Relaxed structures: P-6m2 MoP(10-11) on I-4 BPO4(100)

4 cells of MoP(10-11) on 2 of BPO4(100), with [1-210] along [001]; the film is strained by +2.9% and +1.7% in the plane and −1.0% along its normal. The learned potential PET-MAD placed the film on the substrate, for up to three pairs of terminations. DFT then relaxed up to 6 Å on each side of the interface, with the rest of the substrate held and the rest of the film rigid, and the same atoms of each slab alone.

The interface (18 B, 24 Mo, 72 O and 42 P atoms), relaxed in r2SCAN+rVV10:
156
Lattice="0 6.6485 0 -8.6168 0 0 0 0 46.08" pbc="T T F"
O -5.845 2.576 6.82
O -1.537 2.576 6.82
O -7.691 0.884 7.424
O -3.383 0.884 7.424
P -6.456 1.774 7.854
P -2.148 1.774 7.854
B -8.53 0.277 8.313
B -4.221 0.277 8.313
O -5.503 0.647 8.515
O -1.195 0.647 8.515
O -8.027 5.855 9.043
O -3.719 5.855 9.043
O -7.061 2.471 9.121
O -2.752 2.471 9.121
O -5.431 4.144 9.532
O -1.123 4.144 9.532
B -6.468 3.299 10.126
B -2.16 3.299 10.126
P -4.329 4.974 10.168
P -0.021 4.974 10.168
O -7.503 4.141 10.753
O -3.195 4.141 10.753
O -5.842 2.506 11.2
O -1.534 2.506 11.2
O -4.93 5.829 11.284
O -0.622 5.829 11.284
O -7.58 0.816 11.7
O -3.272 0.816 11.7
B -4.309 0 12.327
B -0.001 0 12.327
P -6.462 1.666 12.317
P -2.154 1.666 12.317
O -5.35 0.819 12.944
O -1.042 0.819 12.944
O -7.082 2.505 13.438
O -2.773 2.505 13.438
O -7.997 5.829 13.366
O -3.689 5.829 13.366
O -5.421 4.143 13.86
O -1.113 4.143 13.86
B -6.463 3.324 14.479
B -2.154 3.324 14.479
P -4.308 4.986 14.479
P 0 4.986 14.479
O -7.504 4.143 15.098
O -3.196 4.143 15.098
O -5.843 2.505 15.52
O -1.535 2.505 15.52
O -4.928 5.829 15.592
O -0.619 5.829 15.592
O -7.575 0.819 16.014
O -3.267 0.819 16.014
B -4.308 0 16.633
B 0 0 16.633
P -6.463 1.662 16.633
P -2.154 1.662 16.633
O -5.35 0.819 17.253
O -1.042 0.819 17.253
O -7.082 2.505 17.746
O -2.773 2.505 17.746
O -7.997 5.829 17.675
O -3.689 5.829 17.675
O -5.421 4.143 18.168
O -1.113 4.143 18.168
B -6.463 3.324 18.787
B -2.154 3.324 18.787
P -4.308 4.986 18.787
P 0 4.986 18.787
O -7.504 4.143 19.407
O -3.196 4.143 19.407
O -5.843 2.505 19.829
O -1.535 2.505 19.829
O -4.928 5.829 19.9
O -0.619 5.829 19.9
O -7.575 0.819 20.322
O -3.267 0.819 20.322
B 0.001 0.003 20.941
P -2.155 1.665 20.945
B -4.308 6.648 20.938
P -6.463 1.666 20.952
O -5.344 0.817 21.568
O -1.039 0.818 21.567
O -2.779 2.521 22.046
O -7.989 5.845 21.994
O -3.683 5.82 21.974
O -7.083 2.502 22.072
O -5.425 4.136 22.519
O -1.117 4.171 22.482
B -2.139 3.312 23.11
P -8.599 4.981 23.101
P -4.279 4.962 23.092
B -6.468 3.299 23.151
O -7.503 4.142 23.738
O -3.173 4.135 23.724
O -1.517 2.478 24.084
O -5.879 2.487 24.169
O -4.853 5.839 24.232
O -0.584 5.843 24.245
O -7.355 0.57 24.727
O -3.026 0.62 24.725
B -4.305 0.235 24.963
B -0.03 0.235 24.987
P -2.097 1.774 25.35
P -6.417 1.687 25.394
O -5.138 0.896 25.798
O -0.845 0.959 25.801
O -2.739 2.63 26.335
O -7.05 2.421 26.483
Mo -2.98 3.106 28.65
Mo -7.273 1.511 28.695
Mo -7.263 4.79 28.74
P -4.773 4.796 28.681
P -0.444 6.452 28.733
P -4.757 1.422 28.845
P -0.479 3.152 28.85
Mo -2.935 6.407 28.774
Mo -1.131 1.445 30.631
Mo -5.439 3.133 30.623
Mo -1.147 4.801 30.641
Mo -5.462 6.435 30.639
P -7.258 1.464 31.021
P -2.956 3.123 30.998
P -7.287 4.784 31.027
P -2.992 6.449 31.048
Mo -3.577 1.47 32.72
Mo -7.883 3.122 32.72
Mo -3.583 4.779 32.719
Mo -7.893 6.446 32.718
P -5.412 3.122 33.048
P -1.101 1.463 33.051
P -1.106 4.782 33.056
P -5.413 6.448 33.056
Mo -6.004 1.46 34.781
Mo -1.696 3.122 34.781
Mo -6.004 4.784 34.781
Mo -1.696 6.446 34.781
P -3.534 1.461 35.144
P -7.842 3.123 35.144
P -3.534 4.785 35.144
P -7.842 6.448 35.144
Mo -8.447 1.46 36.849
Mo -4.139 3.122 36.849
Mo -8.447 4.785 36.849
Mo -4.139 6.447 36.849
P -6.004 1.462 37.214
P -1.696 3.124 37.214
P -6.004 4.786 37.214
P -1.696 6.448 37.214
Mo -2.323 1.462 38.817
Mo -6.631 3.124 38.817
Mo -2.323 4.787 38.817
Mo -6.631 6.449 38.817
P -8.439 1.461 39.315
P -4.13 3.123 39.315
P -8.439 4.785 39.315
P -4.13 6.447 39.315

The strained slab of P-6m2 MoP(10-11) alone (24 Mo and 24 P atoms), relaxed in r2SCAN+rVV10:
48
Lattice="0 6.6485 0 -8.6168 0 0 0 0 24" pbc="T T F"
Mo -7.218 1.423 6.692
P -4.705 1.423 6.743
Mo -2.91 3.086 6.692
P -0.397 3.085 6.743
Mo -7.218 4.748 6.692
P -4.705 4.748 6.743
Mo -2.91 6.41 6.692
P -0.397 6.41 6.743
Mo -1.098 1.423 8.605
Mo -5.406 3.085 8.605
Mo -1.098 4.748 8.605
Mo -5.406 6.41 8.605
P -7.234 1.423 8.986
P -2.925 3.085 8.986
P -7.234 4.748 8.986
P -2.925 6.41 8.986
Mo -3.545 1.423 10.682
Mo -7.854 3.086 10.682
Mo -3.545 4.748 10.682
Mo -7.854 6.41 10.682
P -1.069 1.423 11.022
P -5.378 3.085 11.022
P -1.069 4.747 11.022
P -5.378 6.41 11.022
Mo -5.974 1.423 12.747
Mo -1.666 3.085 12.747
Mo -5.974 4.747 12.747
Mo -1.666 6.41 12.747
P -3.504 1.425 13.11
P -7.812 3.087 13.11
P -3.504 4.749 13.11
P -7.812 6.411 13.11
Mo -8.418 1.424 14.815
Mo -4.109 3.086 14.815
Mo -8.418 4.748 14.815
Mo -4.109 6.41 14.815
P -5.974 1.425 15.18
P -1.666 3.087 15.18
P -5.974 4.75 15.18
P -1.666 6.412 15.18
Mo -2.293 1.426 16.783
Mo -6.601 3.088 16.783
Mo -2.293 4.75 16.783
Mo -6.601 6.412 16.783
P -8.409 1.424 17.281
P -4.1 3.087 17.281
P -8.409 4.749 17.281
P -4.1 6.411 17.281
